Relaxed point defects in AlLiZn2Cd2S6 (P1)

Each is one defect in a periodic cell, named by the atoms that it adds and removes. Nearby atoms may have rearranged, and its site needn't be the most stable one. Unless it was free, the lattice is the bulk crystal's, which may come from another functional.

P in place of one S atom (Al6Cd12Li6PS35Zn12, charge +1), relaxed in r2SCAN+rVV10:
72
Lattice="-10.2265 -5.8949 -0.0123 -0.0202 0.0084 -12.7533 -0.012 -11.7823 -6.3688" pbc="T T T"
Li -3.475 -13.697 -19.082
S -6.7 -11.723 -16.853
S -0.08 -7.695 -16.762
S -3.544 -13.606 -16.69
S -3.445 -9.913 -16.71
Cd -1.052 -9.827 -16.016
Cd -7.986 -13.713 -15.914
Zn -4.569 -11.749 -15.912
S -4.678 -11.635 -13.558
S -0.138 -10.163 -13.59
S -1.27 -5.824 -13.55
S -7.757 -13.627 -13.394
S -7.99 -9.903 -13.352
S -4.504 -7.709 -13.427
S -4.569 -4.04 -13.373
S -1.055 -1.967 -13.346
Li -10.105 -13.637 -12.787
Zn -6.842 -3.954 -12.752
Zn -6.861 -15.71 -12.678
Li -3.526 -13.751 -12.749
Al -6.805 -11.728 -12.742
Li -6.923 -7.736 -12.722
Al -3.385 -5.851 -12.734
Zn -0.037 -3.991 -12.688
Zn -4.034 -9.717 -12.536
S -10.109 -5.974 -10.582
S -6.696 -11.731 -10.472
S -3.297 -5.873 -10.471
S -6.921 -4.014 -10.454
S -3.554 -13.593 -10.383
S -3.491 -9.901 -10.371
S -0.095 -7.717 -10.417
S -0.102 -4.057 -10.374
S -6.892 -7.699 -10.323
Cd -1.107 -9.775 -9.553
Zn -8.002 -5.862 -9.59
Cd -8.014 -13.699 -9.528
Zn -4.567 -11.774 -9.496
Cd -7.995 -9.763 -9.521
Cd -4.583 -7.81 -9.453
Zn -1.157 -5.913 -9.527
Cd -4.608 -3.902 -9.515
Cd -1.201 -1.975 -9.524
P -8.409 -5.351 -7.347
S -4.672 -11.681 -7.171
S -1.284 -5.889 -7.195
S -7.825 -13.704 -7.009
S -8.028 -10.011 -7
S -1.172 -9.999 -7.032
S -4.597 -4.116 -6.993
S -1.104 -2.094 -6.974
S -4.398 -7.853 -6.945
Al -6.792 -11.804 -6.371
Li -0.015 -7.87 -6.39
Al -3.386 -5.915 -6.354
Zn -3.396 -9.905 -6.291
Li -6.731 -8.085 -6.345
Zn -0.06 -4.114 -6.301
Al -10.155 -6.304 -6.19
S -3.279 -5.862 -4.087
S -6.933 -7.712 -4.044
S -10.147 -5.998 -3.992
S -0.088 -4.07 -3.992
S -6.924 -4.016 -4.004
Cd -4.604 -7.839 -3.224
Zn -7.949 -5.885 -3.158
Cd -7.978 -9.769 -3.125
Zn -1.145 -5.92 -3.127
Cd -4.578 -3.882 -3.142
Cd -1.282 -2.073 -3.08
S -8.076 -5.787 -0.845
Al -10.204 -5.947 -0.08

P in place of one S atom (Al6Cd12Li6PS35Zn12, charge +3), relaxed in r2SCAN+rVV10:
72
Lattice="-10.2265 -5.8949 -0.0123 -0.0202 0.0084 -12.7533 -0.012 -11.7823 -6.3688" pbc="T T T"
P -9.22 -16.495 -17.129
S -10.066 -14.548 -16.908
S -6.802 -11.772 -16.878
S -3.691 -13.657 -16.782
S -3.608 -10.007 -16.836
Cd -7.837 -13.76 -15.853
Zn -4.692 -11.806 -15.877
Cd -1.617 -9.741 -15.517
S -4.685 -11.712 -13.564
S -1.239 -5.749 -13.536
S -7.835 -13.719 -13.387
S -4.407 -7.828 -13.37
S -4.442 -4.029 -13.422
S -7.972 -9.956 -13.33
S -1.204 -9.962 -13.164
S -0.851 -1.748 -13.165
Li -10.232 -13.691 -12.777
Li -6.838 -7.807 -12.773
Al -3.388 -5.909 -12.754
Li -3.446 -13.703 -12.684
Al -6.797 -11.795 -12.742
Zn -10.206 -9.787 -12.661
Zn -3.545 -9.893 -12.611
S -7.101 -4.188 -10.704
S -6.698 -11.797 -10.483
S -3.341 -5.958 -10.479
S -7.117 -7.685 -10.367
S -0.113 -7.681 -10.417
S -3.414 -13.625 -10.31
S -3.616 -9.924 -10.331
S -0.132 -4.014 -10.348
Cd -8.046 -13.73 -9.554
Cd -1.232 -9.727 -9.625
Zn -4.573 -11.847 -9.501
Cd -7.988 -9.857 -9.509
Cd -4.768 -7.863 -9.515
Zn -1.174 -5.909 -9.516
Cd -4.509 -4.004 -9.485
Cd -1.485 -2.205 -9.396
Zn -8.134 -6.098 -9.178
S -4.683 -11.718 -7.179
S -1.258 -5.796 -7.178
S -1.179 -9.931 -7.1
S -7.838 -13.714 -7.036
S -8.006 -9.984 -6.999
S -4.424 -7.834 -7.01
S -8.06 -5.817 -6.989
S -4.57 -4.089 -7
S -1.013 -1.915 -6.985
Al -9.958 -17.454 -6.567
Li -0.039 -7.861 -6.546
Li -3.342 -13.656 -6.423
Al -6.806 -11.805 -6.414
Zn -3.431 -9.889 -6.423
Li -6.809 -7.917 -6.416
Al -3.377 -5.938 -6.407
Al -10.216 -5.925 -6.292
Zn -0.025 -3.98 -6.335
Zn -6.807 -3.926 -6.298
S -6.909 -7.797 -4.081
S -3.267 -6.029 -4.12
S -10.103 -5.866 -4.049
S -6.856 -4 -4.02
S -0.066 -4.001 -4.002
Zn -7.891 -5.917 -3.327
Cd -4.505 -3.928 -3.214
Cd -7.963 -9.774 -3.07
Cd -4.672 -7.925 -3.113
Zn -1.433 -5.406 -2.987
Cd -1.127 -1.89 -2.961
S -7.875 -5.811 -1.019
Zn -6.694 -3.935 -0.3

P in place of one S atom (Al6Cd12Li6PS35Zn12, charge +2, atomic moments summing to 0.6 μB), relaxed in r2SCAN+rVV10:
72
Lattice="-10.2265 -5.8949 -0.0123 -0.0202 0.0084 -12.7533 -0.012 -11.7823 -6.3688" pbc="T T T"
S -6.671 -11.646 -16.867
S -6.903 -15.679 -16.798
S -3.518 -13.575 -16.774
S -0.054 -7.804 -16.764
S -3.342 -9.976 -16.726
Cd -7.973 -13.56 -15.88
Zn -4.557 -11.756 -15.893
Cd -1.004 -9.868 -15.831
S -4.686 -11.687 -13.569
S -1.288 -5.86 -13.574
S -7.821 -13.66 -13.359
S -8.02 -9.934 -13.355
S -4.565 -4.075 -13.359
S -1.012 -1.963 -13.45
S -1.143 -10.006 -13.339
S -4.469 -7.847 -13.325
Li -6.926 -7.754 -12.921
Li -10.242 -13.722 -12.753
Al -3.41 -5.927 -12.783
Zn -0.078 -4.014 -12.755
Li -3.463 -13.708 -12.747
Al -6.799 -11.738 -12.747
Zn -3.438 -9.883 -12.748
Zn -6.802 -15.652 -12.636
P -9.794 -6.326 -10.651
S -7.97 -7.4 -10.578
S -6.717 -11.623 -10.464
S -3.392 -5.853 -10.491
S -6.903 -15.715 -10.356
S -3.563 -13.61 -10.379
S -3.456 -10.011 -10.425
S -0.134 -7.723 -10.358
S -0.264 -4.057 -10.429
Cd -8.024 -13.632 -9.521
Zn -4.585 -11.801 -9.483
Cd -1.07 -9.865 -9.537
Cd -8.199 -9.83 -9.494
Zn -1.227 -5.921 -9.523
Cd -4.552 -3.825 -9.469
Cd -4.051 -7.925 -9.359
Cd -1.28 -1.98 -9.4
Zn -7.877 -5.478 -9.235
S -4.649 -11.679 -7.174
S -1.27 -5.822 -7.191
S -7.809 -13.66 -6.998
S -1.131 -9.993 -6.995
S -7.98 -9.934 -7.016
S -8.028 -5.762 -7.043
S -4.559 -4.084 -6.977
S -4.402 -7.847 -6.938
S -0.997 -1.963 -6.926
Li -10.223 -13.736 -6.424
Li -3.412 -13.721 -6.421
Al -6.767 -11.757 -6.382
Li -6.822 -7.854 -6.372
Zn -3.377 -9.919 -6.287
Al -10.197 -5.94 -6.331
Al -3.366 -5.902 -6.336
Zn -0.011 -4.031 -6.299
S -10.05 -5.98 -4.083
S -3.274 -5.907 -4.075
S -6.807 -7.719 -4.012
S -0.068 -4.131 -3.995
Zn -7.861 -5.864 -3.256
Zn -1.135 -5.995 -3.151
Cd -1.231 -2.046 -3.222
Cd -7.975 -9.704 -3.126
Cd -4.508 -7.923 -3.119
Cd -4.538 -3.913 -3.124
S -8.004 -5.738 -0.945
Al -10.125 -5.953 -0.232
Zn -6.816 -3.933 -0.031

P in place of one S atom (Al6Cd12Li6PS35Zn12, atomic moments summing to 0.6 μB), relaxed in r2SCAN+rVV10:
72
Lattice="-10.2265 -5.8949 -0.0123 -0.0202 0.0084 -12.7533 -0.012 -11.7823 -6.3688" pbc="T T T"
S -6.735 -11.785 -16.861
S -3.568 -9.904 -16.768
S -3.538 -13.6 -16.749
S -0.15 -7.779 -16.724
Cd -8.04 -13.755 -15.913
Zn -4.597 -11.77 -15.91
Cd -1.223 -9.883 -15.887
S -4.685 -11.68 -13.573
S -1.267 -5.785 -13.562
S -7.822 -13.714 -13.385
S -7.993 -9.97 -13.367
S -4.416 -7.81 -13.366
S -4.577 -4.072 -13.364
S -1.006 -1.92 -13.393
S -1.174 -9.961 -13.346
Li -3.453 -13.707 -12.759
Al -6.799 -11.797 -12.758
Li -6.85 -7.813 -12.761
Li -0.024 -7.816 -12.777
Al -3.383 -5.897 -12.752
Zn -3.44 -9.869 -12.703
Zn -6.848 -3.994 -12.717
Zn -0.035 -3.959 -12.703
S -6.695 -11.779 -10.485
P -10.069 -5.875 -10.504
S -3.274 -5.863 -10.478
S -3.51 -13.607 -10.371
S -3.493 -9.934 -10.391
S -6.84 -7.741 -10.37
S -0.084 -7.665 -10.387
S -6.931 -4.067 -10.395
S -0.101 -3.955 -10.377
Cd -1.139 -9.75 -9.556
Cd -8.007 -13.736 -9.513
Zn -4.556 -11.78 -9.52
Cd -7.959 -9.781 -9.542
Cd -4.541 -7.845 -9.497
Zn -7.986 -5.968 -9.532
Zn -1.137 -5.846 -9.523
Cd -4.58 -3.898 -9.528
Cd -1.235 -1.891 -9.455
S -4.676 -11.687 -7.187
S -8.063 -5.808 -7.185
S -1.256 -5.793 -7.19
S -7.821 -13.724 -6.988
S -7.986 -9.982 -7.011
S -1.173 -9.956 -7.036
S -4.401 -7.815 -6.98
S -4.566 -4.079 -7.003
S -1.003 -1.925 -6.948
Li -3.421 -13.711 -6.391
Al -6.794 -11.802 -6.383
Li -6.838 -7.836 -6.408
Li -0.032 -7.837 -6.372
Al -10.182 -5.893 -6.377
Al -3.373 -5.898 -6.374
Zn -3.422 -9.872 -6.328
Zn -6.834 -3.983 -6.342
Zn -0.013 -3.985 -6.316
S -10.093 -5.878 -4.107
S -3.282 -5.875 -4.1
S -6.911 -7.734 -4.024
S -0.08 -4.068 -3.998
S -6.891 -4.022 -4.028
Zn -7.939 -5.891 -3.194
Cd -1.177 -1.959 -3.165
Cd -7.958 -9.788 -3.138
Cd -4.61 -7.823 -3.134
Zn -1.148 -5.923 -3.139
Cd -4.551 -3.886 -3.137
S -8.042 -5.8 -0.875
Al -10.169 -5.887 -0.077

P in place of one S atom (Al6Cd12Li6PS35Zn12, charge -1), relaxed in r2SCAN+rVV10:
72
Lattice="-10.2265 -5.8949 -0.0123 -0.0202 0.0084 -12.7533 -0.012 -11.7823 -6.3688" pbc="T T T"
S -6.724 -11.79 -16.858
S -3.5 -9.923 -16.758
S -3.518 -13.609 -16.739
S -0.098 -7.728 -16.724
Cd -8.004 -13.782 -15.867
Zn -4.576 -11.777 -15.909
Cd -1.138 -9.814 -15.866
S -4.7 -11.663 -13.569
S -1.268 -5.795 -13.556
S -7.811 -13.711 -13.352
S -8.011 -9.975 -13.378
S -4.415 -7.807 -13.367
S -4.571 -4.08 -13.378
S -1.022 -1.932 -13.37
S -1.202 -9.997 -13.346
Li -6.862 -7.818 -12.853
Li -10.244 -13.758 -12.784
Al -6.812 -11.792 -12.75
Al -10.213 -5.907 -12.771
Li -3.474 -13.7 -12.745
Zn -3.443 -9.864 -12.69
Al -3.384 -5.899 -12.74
Zn -6.845 -3.985 -12.725
Zn -0.038 -3.975 -12.682
S -6.718 -11.752 -10.474
S -6.92 -7.703 -10.49
S -10.097 -5.891 -10.517
S -3.294 -5.87 -10.467
S -3.517 -13.598 -10.352
S -3.523 -9.902 -10.37
S -0.102 -7.712 -10.376
S -6.906 -4.052 -10.429
S -0.094 -4.018 -10.365
Cd -8.009 -13.738 -9.537
Zn -4.574 -11.768 -9.526
Cd -1.165 -9.781 -9.524
Cd -7.956 -9.719 -9.523
Cd -4.661 -7.819 -9.516
Zn -7.954 -5.91 -9.454
Zn -1.146 -5.886 -9.52
Cd -4.588 -3.884 -9.493
Cd -1.186 -1.923 -9.487
S -4.682 -11.688 -7.186
P -8.013 -5.919 -7.189
S -1.249 -5.814 -7.183
S -7.822 -13.723 -7.003
S -7.993 -9.991 -6.999
S -1.171 -9.978 -6.995
S -4.394 -7.823 -6.992
S -4.542 -4.061 -6.974
S -1.076 -1.936 -6.965
Li -3.439 -13.718 -6.373
Al -6.803 -11.807 -6.379
Li -0.021 -7.841 -6.364
Al -10.138 -5.932 -6.41
Al -3.374 -5.892 -6.384
Zn -6.894 -4.106 -6.376
Zn -3.427 -9.871 -6.322
Li -6.815 -7.878 -6.332
Zn -0.043 -3.954 -6.34
S -10.125 -5.882 -4.099
S -3.27 -5.885 -4.103
S -6.888 -4.021 -4.015
S -0.092 -4.039 -4.012
S -6.898 -7.736 -3.947
Zn -7.974 -5.873 -3.194
Cd -4.554 -3.897 -3.154
Cd -7.973 -9.808 -3.15
Cd -4.572 -7.846 -3.136
Zn -1.131 -5.902 -3.142
Cd -1.181 -1.948 -3.144
S -8.086 -5.792 -0.849
